Relaxed structures from a DFT study of an adlayer of Cp on Si-terminated NiSi2(111)

They can include metastable forms and reference structures, such as a clean host or a free molecule. Learned potentials proposed many of the starting structures, and made any amorphous part.

A slab (C10H10Ni36Si72), relaxed in rev-vdW-DF2 with the first 54 atoms held:
128
Lattice="11.5344 0 0 -5.7672 9.9891 0 0 0 30" pbc="T T F"
Si 0 2.22 6
Si 3.845 2.22 6
Si 7.69 2.22 6
Si -1.922 5.55 6
Si 1.922 5.55 6
Si 5.767 5.55 6
Si -3.845 8.879 6
Si 0 8.879 6
Si 3.845 8.879 6
Ni 1.922 1.11 6.785
Ni 5.767 1.11 6.785
Ni 9.612 1.11 6.785
Ni 0 4.44 6.785
Ni 3.845 4.44 6.785
Ni 7.69 4.44 6.785
Ni -1.922 7.769 6.785
Ni 1.922 7.769 6.785
Ni 5.767 7.769 6.785
Si 0 0 7.57
Si 3.845 0 7.57
Si 7.69 0 7.57
Si -1.922 3.33 7.57
Si 1.922 3.33 7.57
Si 5.767 3.33 7.57
Si -3.845 6.659 7.57
Si 0 6.659 7.57
Si 3.845 6.659 7.57
Si 1.922 1.11 9.139
Si 5.767 1.11 9.139
Si 9.612 1.11 9.139
Si 0 4.44 9.139
Si 3.845 4.44 9.139
Si 7.69 4.44 9.139
Si -1.922 7.769 9.139
Si 1.922 7.769 9.139
Si 5.767 7.769 9.139
Ni 0 0 9.924
Ni 3.845 0 9.924
Ni 7.69 0 9.924
Ni -1.922 3.33 9.924
Ni 1.922 3.33 9.924
Ni 5.767 3.33 9.924
Ni -3.845 6.659 9.924
Ni 0 6.659 9.924
Ni 3.845 6.659 9.924
Si 0 2.22 10.709
Si 3.845 2.22 10.709
Si 7.69 2.22 10.709
Si -1.922 5.55 10.709
Si 1.922 5.55 10.709
Si 5.767 5.55 10.709
Si -3.845 8.879 10.709
Si 0 8.879 10.709
Si 3.845 8.879 10.709
Si -1.879 3.296 12.271
Si 1.953 3.312 12.282
Si 5.784 3.292 12.277
Si -3.814 6.66 12.268
Si 0.039 6.66 12.272
Si 3.865 6.66 12.272
Si -5.734 9.968 12.284
Si -1.894 9.967 12.29
Si 1.952 9.952 12.286
Ni -1.867 5.543 13.037
Ni 1.953 5.548 13.044
Ni 5.774 5.543 13.035
Ni 0.032 2.199 13.053
Ni 3.874 2.197 13.058
Ni 7.726 2.172 13.062
Ni -3.814 8.85 13.062
Ni 0.027 8.86 13.083
Ni 3.884 8.864 13.086
Si 7.72 4.429 13.596
Si 1.955 1.078 13.844
Si 0.05 4.418 13.838
Si 3.861 4.418 13.837
Si 5.788 1.082 13.885
Si 9.662 1.084 13.897
Si 5.806 7.749 13.89
Si -1.891 7.753 13.887
Si 1.954 7.759 13.886
Si -1.859 5.505 15.418
Si 1.976 5.525 15.429
Si 5.822 5.5 15.42
Si 7.747 2.09 15.479
Si 0.06 2.179 15.459
Si 3.885 2.173 15.486
Si -3.788 8.842 15.495
Si 0.026 8.832 15.504
Si 3.926 8.837 15.49
Ni 7.748 4.313 15.77
Ni 1.962 1.073 16.115
Ni 0.073 4.41 16.126
Ni 3.887 4.407 16.126
Ni 5.799 1.063 16.184
Ni 9.692 1.065 16.221
Ni -1.9 7.687 16.186
Ni 1.981 7.739 16.191
Ni 5.857 7.687 16.21
Si 1.974 3.289 16.899
Si -1.922 3.373 16.867
Si 5.883 3.358 16.868
Si 7.748 6.386 16.939
Si 0.032 6.617 16.915
Si 3.901 6.607 16.897
Si -5.675 9.935 16.951
Si -1.921 9.949 17.009
Si 1.956 9.971 16.96
C 7.741 5.125 18.471
C 6.522 4.137 18.61
C 8.976 4.158 18.599
C 3.779 0.008 19.001
H 5.627 4.626 19.024
H -1.665 4.659 19.004
H -1.018 9.538 19.247
H 4.26 2.219 19.265
H -3.37 8.216 19.3
C 3.546 1.41 19.402
C 8.439 3.06 19.444
H 7.74 5.72 19.41
C -3.215 9.288 19.41
C 7.089 3.049 19.451
C 1.656 0.214 19.899
C 2.274 1.52 19.898
H 9.074 2.317 19.929
H 6.476 2.297 19.952
H 1.795 2.442 20.228
H -5.12 9.983 20.249

A slab (C15H15Ni36Si72), relaxed in rev-vdW-DF2 with the first 54 atoms held:
138
Lattice="11.5344 0 0 -5.7672 9.9891 0 0 0 30" pbc="T T F"
Si 0 2.22 6
Si 3.845 2.22 6
Si 7.69 2.22 6
Si -1.922 5.55 6
Si 1.922 5.55 6
Si 5.767 5.55 6
Si -3.845 8.879 6
Si 0 8.879 6
Si 3.845 8.879 6
Ni 1.922 1.11 6.785
Ni 5.767 1.11 6.785
Ni 9.612 1.11 6.785
Ni 0 4.44 6.785
Ni 3.845 4.44 6.785
Ni 7.69 4.44 6.785
Ni -1.922 7.769 6.785
Ni 1.922 7.769 6.785
Ni 5.767 7.769 6.785
Si 0 0 7.57
Si 3.845 0 7.57
Si 7.69 0 7.57
Si -1.922 3.33 7.57
Si 1.922 3.33 7.57
Si 5.767 3.33 7.57
Si -3.845 6.659 7.57
Si 0 6.659 7.57
Si 3.845 6.659 7.57
Si 1.922 1.11 9.139
Si 5.767 1.11 9.139
Si 9.612 1.11 9.139
Si 0 4.44 9.139
Si 3.845 4.44 9.139
Si 7.69 4.44 9.139
Si -1.922 7.769 9.139
Si 1.922 7.769 9.139
Si 5.767 7.769 9.139
Ni 0 0 9.924
Ni 3.845 0 9.924
Ni 7.69 0 9.924
Ni -1.922 3.33 9.924
Ni 1.922 3.33 9.924
Ni 5.767 3.33 9.924
Ni -3.845 6.659 9.924
Ni 0 6.659 9.924
Ni 3.845 6.659 9.924
Si 0 2.22 10.709
Si 3.845 2.22 10.709
Si 7.69 2.22 10.709
Si -1.922 5.55 10.709
Si 1.922 5.55 10.709
Si 5.767 5.55 10.709
Si -3.845 8.879 10.709
Si 0 8.879 10.709
Si 3.845 8.879 10.709
Si -1.892 3.313 12.295
Si 1.945 3.298 12.282
Si 5.811 3.32 12.281
Si -3.807 6.654 12.279
Si 0.013 6.652 12.278
Si 3.857 6.657 12.281
Si -5.746 9.973 12.297
Si -1.895 9.96 12.28
Si 1.951 9.978 12.296
Ni 3.871 2.201 13.014
Ni 1.945 5.538 13.015
Ni 5.8 5.535 13.015
Ni 0.03 2.175 13.071
Ni 7.744 2.22 13.07
Ni -1.917 5.554 13.061
Ni 0.024 8.837 13.065
Ni -3.79 8.873 13.065
Ni 3.846 8.874 13.067
Si 5.797 1.089 13.669
Si 0.019 4.427 13.669
Si 5.798 7.759 13.671
Si 3.874 4.424 13.796
Si 1.972 1.094 13.905
Si 9.643 1.091 13.945
Si 7.711 4.438 13.902
Si 1.944 7.736 13.905
Si -1.891 7.751 13.959
Si 3.933 2.182 15.421
Si 1.942 5.493 15.422
Si 5.801 5.562 15.424
Si 0.078 2.108 15.539
Si 7.795 2.26 15.541
Si -1.881 5.541 15.501
Si -3.777 8.849 15.508
Si 0.035 8.834 15.507
Si 3.805 8.867 15.536
Ni 5.903 1.106 15.844
Ni 0.026 4.323 15.843
Ni 5.749 7.806 15.847
Ni 3.891 4.412 16.048
Ni 2.058 1.086 16.205
Ni 7.69 4.487 16.201
Ni 1.93 7.664 16.204
Ni 9.66 1.081 16.26
Ni -1.874 7.742 16.284
Si 5.754 3.237 16.908
Si 1.94 3.387 16.914
Si 3.977 6.613 16.91
Si 4.077 0.078 17.032
Si -1.837 3.398 16.97
Si 0.045 6.418 17.031
Si 7.551 6.741 17.036
Si -5.656 9.883 16.974
Si 1.869 9.947 16.976
C 5.162 0.739 18.553
C 0.065 5.149 18.554
C 6.434 7.357 18.556
C 6.618 0.168 18.707
C 5.394 2.292 18.653
C -1.16 4.176 18.703
C 1.291 4.17 18.658
C 4.973 6.783 18.657
C 6.203 8.903 18.709
H 4.517 2.824 19.059
H -2.049 4.668 19.13
H 2.189 4.661 19.069
H 4.949 5.76 19.067
H 0.87 9.143 19.138
H -4.463 9.427 19.139
H 4.638 0.46 19.493
C 7.287 1.21 19.525
C 6.615 2.382 19.494
C -0.599 3.074 19.523
C 0.753 3.067 19.495
H 0.082 5.744 19.494
H 6.939 7.043 19.496
C 4.283 7.799 19.493
C 4.965 8.967 19.523
H 8.244 1.047 20.025
H -1.221 2.328 20.018
H 1.386 2.31 19.963
H 6.95 3.311 19.961
H 3.31 7.628 19.958
H 4.628 9.878 20.019

A slab (C15H15Ni36Si72), relaxed in rev-vdW-DF2 with the first 54 atoms held:
138
Lattice="11.5344 0 0 -5.7672 9.9891 0 0 0 30" pbc="T T F"
Si 0 2.22 6
Si 3.845 2.22 6
Si 7.69 2.22 6
Si -1.922 5.55 6
Si 1.922 5.55 6
Si 5.767 5.55 6
Si -3.845 8.879 6
Si 0 8.879 6
Si 3.845 8.879 6
Ni 1.922 1.11 6.785
Ni 5.767 1.11 6.785
Ni 9.612 1.11 6.785
Ni 0 4.44 6.785
Ni 3.845 4.44 6.785
Ni 7.69 4.44 6.785
Ni -1.922 7.769 6.785
Ni 1.922 7.769 6.785
Ni 5.767 7.769 6.785
Si 0 0 7.57
Si 3.845 0 7.57
Si 7.69 0 7.57
Si -1.922 3.33 7.57
Si 1.922 3.33 7.57
Si 5.767 3.33 7.57
Si -3.845 6.659 7.57
Si 0 6.659 7.57
Si 3.845 6.659 7.57
Si 1.922 1.11 9.139
Si 5.767 1.11 9.139
Si 9.612 1.11 9.139
Si 0 4.44 9.139
Si 3.845 4.44 9.139
Si 7.69 4.44 9.139
Si -1.922 7.769 9.139
Si 1.922 7.769 9.139
Si 5.767 7.769 9.139
Ni 0 0 9.924
Ni 3.845 0 9.924
Ni 7.69 0 9.924
Ni -1.922 3.33 9.924
Ni 1.922 3.33 9.924
Ni 5.767 3.33 9.924
Ni -3.845 6.659 9.924
Ni 0 6.659 9.924
Ni 3.845 6.659 9.924
Si 0 2.22 10.709
Si 3.845 2.22 10.709
Si 7.69 2.22 10.709
Si -1.922 5.55 10.709
Si 1.922 5.55 10.709
Si 5.767 5.55 10.709
Si -3.845 8.879 10.709
Si 0 8.879 10.709
Si 3.845 8.879 10.709
Si 0.024 -0.001 12.275
Si -1.88 3.317 12.298
Si 1.945 3.324 12.286
Si 5.779 3.299 12.292
Si -3.797 6.628 12.29
Si 0.062 6.634 12.3
Si 3.848 6.621 12.284
Si -1.888 9.982 12.279
Si 1.948 9.976 12.281
Ni 0.037 2.205 13.042
Ni -1.854 5.533 13.042
Ni 5.778 5.509 13.029
Ni -3.804 8.876 13.026
Ni 0.043 8.862 13.016
Ni 3.848 8.861 13.025
Ni 3.846 2.209 13.056
Ni 7.728 2.199 13.053
Ni 1.971 5.517 13.124
Si 5.786 7.748 13.624
Si 5.781 1.09 13.802
Si 9.66 1.082 13.841
Si 7.73 4.432 13.783
Si -1.865 7.757 13.818
Si 1.943 1.096 13.896
Si 0.041 4.403 13.912
Si 1.937 7.751 13.903
Si 3.887 4.395 13.975
Si 7.77 2.175 15.448
Si -3.8 8.833 15.412
Si 0.04 2.174 15.492
Si 3.84 2.17 15.482
Si 5.802 5.416 15.51
Si -1.806 5.521 15.515
Si 3.876 8.824 15.454
Si 0.067 8.855 15.463
Si 1.977 5.5 15.596
Ni 5.8 7.644 15.794
Ni 5.77 1.08 16.038
Ni 7.784 4.466 16.017
Ni 9.688 1.026 16.106
Ni -1.851 7.751 16.077
Ni 1.915 1.016 16.209
Ni 0.054 4.361 16.202
Ni 1.959 7.761 16.186
Ni 3.925 4.354 16.31
Si -3.835 6.711 16.835
Si 3.948 6.691 16.936
Si -1.863 9.942 16.9
Si 7.69 0.081 17.045
Si 1.964 3.229 16.991
Si 9.57 3.252 16.991
Si 0.04 6.645 17.022
Si 5.792 9.729 16.965
Si 6.146 3.142 17.119
C 5.844 8.452 18.492
C 4.634 7.463 18.647
C 7.08 7.483 18.593
C 7.267 2.538 18.676
C 7.458 0.99 18.818
C 8.73 3.089 18.786
H -1.151 5.892 19
C -0.215 6.479 18.968
H -3.553 7.981 18.982
H 3.735 7.933 19.074
H 8.773 4.096 19.231
H 6.586 0.495 19.27
H 1.295 4.814 19.35
C 6.559 6.382 19.442
H -1.038 8.559 19.402
H 5.865 9.052 19.428
C 5.208 6.366 19.467
C 8.724 0.884 19.601
C 9.428 2.034 19.579
H 6.734 2.87 19.589
C 0.971 5.828 19.579
C -0.271 7.814 19.61
H 7.204 5.646 19.927
H -1.107 2.17 19.997
H 4.596 5.607 19.956
H 3.3 9.938 20.05
C 1.569 6.715 20.426
C 0.8 7.944 20.445
H 2.474 6.537 21.006
H 1.046 8.824 21.04

A slab (C15H15Ni36Si72), relaxed in rev-vdW-DF2 with the first 54 atoms held:
138
Lattice="11.5344 0 0 -5.7672 9.9891 0 0 0 30" pbc="T T F"
Si 0 2.22 6
Si 3.845 2.22 6
Si 7.69 2.22 6
Si -1.922 5.55 6
Si 1.922 5.55 6
Si 5.767 5.55 6
Si -3.845 8.879 6
Si 0 8.879 6
Si 3.845 8.879 6
Ni 1.922 1.11 6.785
Ni 5.767 1.11 6.785
Ni 9.612 1.11 6.785
Ni 0 4.44 6.785
Ni 3.845 4.44 6.785
Ni 7.69 4.44 6.785
Ni -1.922 7.769 6.785
Ni 1.922 7.769 6.785
Ni 5.767 7.769 6.785
Si 0 0 7.57
Si 3.845 0 7.57
Si 7.69 0 7.57
Si -1.922 3.33 7.57
Si 1.922 3.33 7.57
Si 5.767 3.33 7.57
Si -3.845 6.659 7.57
Si 0 6.659 7.57
Si 3.845 6.659 7.57
Si 1.922 1.11 9.139
Si 5.767 1.11 9.139
Si 9.612 1.11 9.139
Si 0 4.44 9.139
Si 3.845 4.44 9.139
Si 7.69 4.44 9.139
Si -1.922 7.769 9.139
Si 1.922 7.769 9.139
Si 5.767 7.769 9.139
Ni 0 0 9.924
Ni 3.845 0 9.924
Ni 7.69 0 9.924
Ni -1.922 3.33 9.924
Ni 1.922 3.33 9.924
Ni 5.767 3.33 9.924
Ni -3.845 6.659 9.924
Ni 0 6.659 9.924
Ni 3.845 6.659 9.924
Si 0 2.22 10.709
Si 3.845 2.22 10.709
Si 7.69 2.22 10.709
Si -1.922 5.55 10.709
Si 1.922 5.55 10.709
Si 5.767 5.55 10.709
Si -3.845 8.879 10.709
Si 0 8.879 10.709
Si 3.845 8.879 10.709
Si -1.882 3.331 12.284
Si 1.942 3.322 12.279
Si 5.783 3.321 12.276
Si -3.811 6.644 12.295
Si 0.029 6.646 12.289
Si 3.873 6.636 12.286
Si -5.737 9.97 12.292
Si -1.899 9.961 12.285
Si 1.945 9.982 12.281
Ni 3.877 2.21 13.021
Ni 7.719 2.208 13.017
Ni 3.881 8.866 13.024
Ni 0.014 2.221 13.055
Ni 1.951 5.507 13.065
Ni 5.775 5.539 13.056
Ni -1.86 5.552 13.074
Ni -3.813 8.835 13.07
Ni 0.011 8.878 13.055
Si 1.953 1.097 13.669
Si 7.724 4.432 13.668
Si 1.949 7.75 13.67
Si 9.632 1.092 13.848
Si 5.798 1.113 13.855
Si 3.875 4.407 13.91
Si -1.882 7.755 13.947
Si 5.786 7.753 13.896
Si 0.038 4.423 13.953
Si 3.868 2.178 15.44
Si 7.737 2.236 15.427
Si 0.045 2.203 15.483
Si 1.987 5.506 15.504
Si 5.797 5.509 15.486
Si -3.791 8.773 15.54
Si 0.053 8.887 15.479
Si 3.916 8.88 15.468
Si -1.784 5.559 15.557
Ni 1.952 0.999 15.843
Ni 7.808 4.48 15.843
Ni 2.012 7.768 15.845
Ni 9.63 1.092 16.121
Ni 5.831 1.153 16.131
Ni 3.903 4.354 16.211
Ni 5.778 7.736 16.191
Ni 0.096 4.401 16.276
Ni -1.822 7.76 16.266
Si 0.076 0.047 16.934
Si 3.858 0.083 16.946
Si 9.564 3.31 16.947
Si 1.931 9.899 16.914
Si 1.986 3.093 17.029
Si 5.993 3.401 17.006
Si 3.79 6.63 16.956
Si 7.702 6.556 16.965
Si 0.229 6.731 17.047
C 7.086 4.037 18.544
C 1.965 1.822 18.551
C 1.326 7.395 18.563
C 0.744 0.834 18.671
C 3.196 0.858 18.685
C 8.542 3.463 18.679
C 7.324 5.584 18.693
C 2.782 6.822 18.696
C 1.569 8.947 18.661
H -0.154 1.318 19.088
H 4.084 1.356 19.104
H 8.561 2.436 19.077
H 2.805 5.803 19.112
H 6.447 6.118 19.093
H 0.696 9.488 19.061
H 1.951 2.415 19.492
H 6.563 3.734 19.479
C -2.32 4.475 19.532
C -2.995 5.646 19.542
H 0.811 7.118 19.508
C 3.458 7.851 19.524
C 2.789 9.026 19.505
C -4.466 9.726 19.503
C -3.114 9.739 19.51
H -1.356 4.302 20.016
H -2.66 6.559 20.036
H 4.413 7.68 20.024
H -5.088 8.968 19.983
H -2.48 8.995 19.995
H 3.125 9.948 19.986

A slab (C15H15Ni36Si72), relaxed in rev-vdW-DF2 with the first 54 atoms held:
138
Lattice="11.5344 0 0 -5.7672 9.9891 0 0 0 30" pbc="T T F"
Si 0 2.22 6
Si 3.845 2.22 6
Si 7.69 2.22 6
Si -1.922 5.55 6
Si 1.922 5.55 6
Si 5.767 5.55 6
Si -3.845 8.879 6
Si 0 8.879 6
Si 3.845 8.879 6
Ni 1.922 1.11 6.785
Ni 5.767 1.11 6.785
Ni 9.612 1.11 6.785
Ni 0 4.44 6.785
Ni 3.845 4.44 6.785
Ni 7.69 4.44 6.785
Ni -1.922 7.769 6.785
Ni 1.922 7.769 6.785
Ni 5.767 7.769 6.785
Si 0 0 7.57
Si 3.845 0 7.57
Si 7.69 0 7.57
Si -1.922 3.33 7.57
Si 1.922 3.33 7.57
Si 5.767 3.33 7.57
Si -3.845 6.659 7.57
Si 0 6.659 7.57
Si 3.845 6.659 7.57
Si 1.922 1.11 9.139
Si 5.767 1.11 9.139
Si 9.612 1.11 9.139
Si 0 4.44 9.139
Si 3.845 4.44 9.139
Si 7.69 4.44 9.139
Si -1.922 7.769 9.139
Si 1.922 7.769 9.139
Si 5.767 7.769 9.139
Ni 0 0 9.924
Ni 3.845 0 9.924
Ni 7.69 0 9.924
Ni -1.922 3.33 9.924
Ni 1.922 3.33 9.924
Ni 5.767 3.33 9.924
Ni -3.845 6.659 9.924
Ni 0 6.659 9.924
Ni 3.845 6.659 9.924
Si 0 2.22 10.709
Si 3.845 2.22 10.709
Si 7.69 2.22 10.709
Si -1.922 5.55 10.709
Si 1.922 5.55 10.709
Si 5.767 5.55 10.709
Si -3.845 8.879 10.709
Si 0 8.879 10.709
Si 3.845 8.879 10.709
Si -1.893 3.311 12.284
Si 1.946 3.321 12.284
Si 5.793 3.316 12.286
Si 0.026 6.646 12.286
Si 3.874 6.64 12.284
Si -3.821 6.65 12.284
Si -5.741 9.975 12.286
Si -1.893 9.97 12.284
Si 1.946 9.98 12.284
Ni 3.885 2.212 13.026
Ni -1.882 5.542 13.026
Ni 3.885 8.871 13.026
Ni 0.011 2.216 13.057
Ni 7.719 2.185 13.061
Ni 1.952 5.515 13.061
Ni 5.778 5.545 13.057
Ni -3.815 8.845 13.061
Ni 0.011 8.875 13.057
Si 1.956 1.1 13.671
Si 7.723 4.429 13.671
Si 1.955 7.759 13.671
Si 5.787 1.101 13.901
Si 9.645 1.082 13.902
Si 0.02 4.43 13.901
Si 3.877 4.412 13.901
Si -1.89 7.742 13.901
Si 5.787 7.76 13.901
Si 0.043 2.207 15.483
Si 3.928 2.216 15.48
Si 7.745 2.184 15.489
Si -1.839 5.546 15.48
Si 1.978 5.513 15.489
Si 5.81 5.537 15.483
Si -3.789 8.843 15.489
Si 0.043 8.866 15.483
Si 3.928 8.875 15.48
Ni 2.013 1.11 15.846
Ni 7.78 4.439 15.846
Ni 2.013 7.769 15.846
Ni 5.813 1.114 16.199
Ni 9.684 1.07 16.199
Ni 0.046 4.444 16.199
Ni 3.917 4.399 16.199
Ni -1.85 7.729 16.199
Ni 5.813 7.773 16.199
Si 1.939 3.22 16.946
Si 9.569 3.324 16.95
Si 7.706 6.549 16.946
Si 3.801 6.654 16.95
Si 1.939 9.879 16.946
Si -1.966 9.983 16.95
Si 0.207 0.07 17.022
Si 5.974 3.399 17.022
Si 0.207 6.729 17.022
C 1.312 0.712 18.551
C 7.079 4.042 18.551
C 1.312 7.372 18.551
C 2.772 0.147 18.685
C 1.55 2.26 18.682
C 8.539 3.477 18.685
C 7.317 5.59 18.682
C 2.772 6.807 18.685
C 1.549 8.919 18.682
H 8.568 2.447 19.074
H 0.67 2.8 19.067
H 2.801 5.777 19.074
H 6.437 6.13 19.067
H -2.966 9.106 19.074
H 0.67 9.459 19.067
H 0.795 0.415 19.491
C 3.434 1.161 19.544
C 2.757 2.331 19.542
H 6.562 3.745 19.491
C -2.333 4.49 19.544
C -3.011 5.66 19.543
H 0.795 7.075 19.491
C 3.434 7.82 19.544
C 2.756 8.99 19.543
H 4.391 0.99 20.041
H 3.085 3.246 20.039
H -1.376 4.32 20.041
H -2.682 6.576 20.039
H 4.391 7.65 20.041
H 3.085 9.906 20.039

A slab (C20H20Ni36Si72), relaxed in rev-vdW-DF2 with the first 54 atoms held:
148
Lattice="11.5344 0 0 -5.7672 9.9891 0 0 0 30" pbc="T T F"
Si 0 2.22 6
Si 3.845 2.22 6
Si 7.69 2.22 6
Si -1.922 5.55 6
Si 1.922 5.55 6
Si 5.767 5.55 6
Si -3.845 8.879 6
Si 0 8.879 6
Si 3.845 8.879 6
Ni 1.922 1.11 6.785
Ni 5.767 1.11 6.785
Ni 9.612 1.11 6.785
Ni 0 4.44 6.785
Ni 3.845 4.44 6.785
Ni 7.69 4.44 6.785
Ni -1.922 7.769 6.785
Ni 1.922 7.769 6.785
Ni 5.767 7.769 6.785
Si 0 0 7.57
Si 3.845 0 7.57
Si 7.69 0 7.57
Si -1.922 3.33 7.57
Si 1.922 3.33 7.57
Si 5.767 3.33 7.57
Si -3.845 6.659 7.57
Si 0 6.659 7.57
Si 3.845 6.659 7.57
Si 1.922 1.11 9.139
Si 5.767 1.11 9.139
Si 9.612 1.11 9.139
Si 0 4.44 9.139
Si 3.845 4.44 9.139
Si 7.69 4.44 9.139
Si -1.922 7.769 9.139
Si 1.922 7.769 9.139
Si 5.767 7.769 9.139
Ni 0 0 9.924
Ni 3.845 0 9.924
Ni 7.69 0 9.924
Ni -1.922 3.33 9.924
Ni 1.922 3.33 9.924
Ni 5.767 3.33 9.924
Ni -3.845 6.659 9.924
Ni 0 6.659 9.924
Ni 3.845 6.659 9.924
Si 0 2.22 10.709
Si 3.845 2.22 10.709
Si 7.69 2.22 10.709
Si -1.922 5.55 10.709
Si 1.922 5.55 10.709
Si 5.767 5.55 10.709
Si -3.845 8.879 10.709
Si 0 8.879 10.709
Si 3.845 8.879 10.709
Si -1.903 3.317 12.278
Si 1.959 3.345 12.277
Si 5.8 3.352 12.3
Si -3.818 6.64 12.289
Si 0.059 6.628 12.296
Si 3.865 6.644 12.302
Si -1.87 9.962 12.288
Si 1.961 9.956 12.303
Si 5.777 9.957 12.277
Ni 0.014 2.22 12.997
Ni 3.889 2.23 13.007
Ni 7.72 2.195 13.038
Ni -1.875 5.531 13.012
Ni -3.823 8.843 13.04
Ni 0.05 8.832 13.034
Ni 1.972 5.526 13.102
Ni 5.784 5.586 13.098
Ni 3.88 8.844 13.071
Si 1.953 1.11 13.591
Si 5.793 1.077 13.786
Si 9.655 1.085 13.818
Si 0.027 4.428 13.844
Si 7.722 4.435 13.764
Si -1.881 7.732 13.821
Si 3.903 4.421 13.932
Si 1.961 7.747 13.912
Si 5.795 7.78 13.955
Si 0.069 2.219 15.386
Si 7.766 2.169 15.428
Si -3.775 8.867 15.436
Si 3.992 2.242 15.462
Si -1.84 5.505 15.466
Si 0.069 8.798 15.506
Si 3.883 8.852 15.542
Si 1.973 5.503 15.564
Si 5.823 5.602 15.556
Ni 2.06 1.149 15.756
Ni 5.799 1.015 16.027
Ni 7.741 4.442 15.988
Ni 9.723 1.081 16.079
Ni 0.033 4.389 16.121
Ni -1.885 7.718 16.086
Ni 3.96 4.4 16.235
Ni 1.987 7.736 16.201
Ni 5.853 7.892 16.328
Si -1.96 9.978 16.844
Si 0.241 0.199 16.908
Si 1.963 3.223 16.876
Si -3.743 6.57 16.938
Si 7.728 0.071 16.992
Si 9.566 3.276 16.982
Si 0.033 6.621 17.004
Si 3.877 6.609 17.008
Si 6.138 3.106 17.112
C 5.891 7.731 18.407
C 1.333 0.779 18.462
C 2.787 0.193 18.577
C 1.584 2.315 18.613
C 7.28 2.465 18.66
C 7.506 0.921 18.776
C 8.733 3.045 18.785
C 7.093 6.843 18.767
C 4.624 6.944 18.775
H 5.92 8.694 18.926
H 0.71 2.846 19.017
H -1.101 5.845 18.995
C -0.181 6.458 18.959
H -2.982 9.162 18.987
H 6.646 0.399 19.22
H 8.762 4.043 19.25
H 1.379 4.839 19.325
H -3.649 7.344 19.348
H 3.871 7.528 19.327
H 0.821 0.484 19.405
C 3.469 1.192 19.442
H -1.061 8.505 19.421
C 2.799 2.362 19.468
C 5.135 5.748 19.488
C 6.483 5.691 19.48
C 8.767 0.824 19.565
C 9.441 1.992 19.572
H 6.736 2.763 19.578
C 1.017 5.833 19.571
C -0.277 7.78 19.621
H 4.425 1.004 19.935
H 4.484 4.997 19.938
H -1.111 2.147 20.024
H 3.131 3.264 19.984
H 7.069 4.907 19.957
H 3.358 9.876 20.001
C 1.576 6.715 20.448
C 0.775 7.923 20.478
H 2.475 6.548 21.04
H 0.99 8.798 21.092
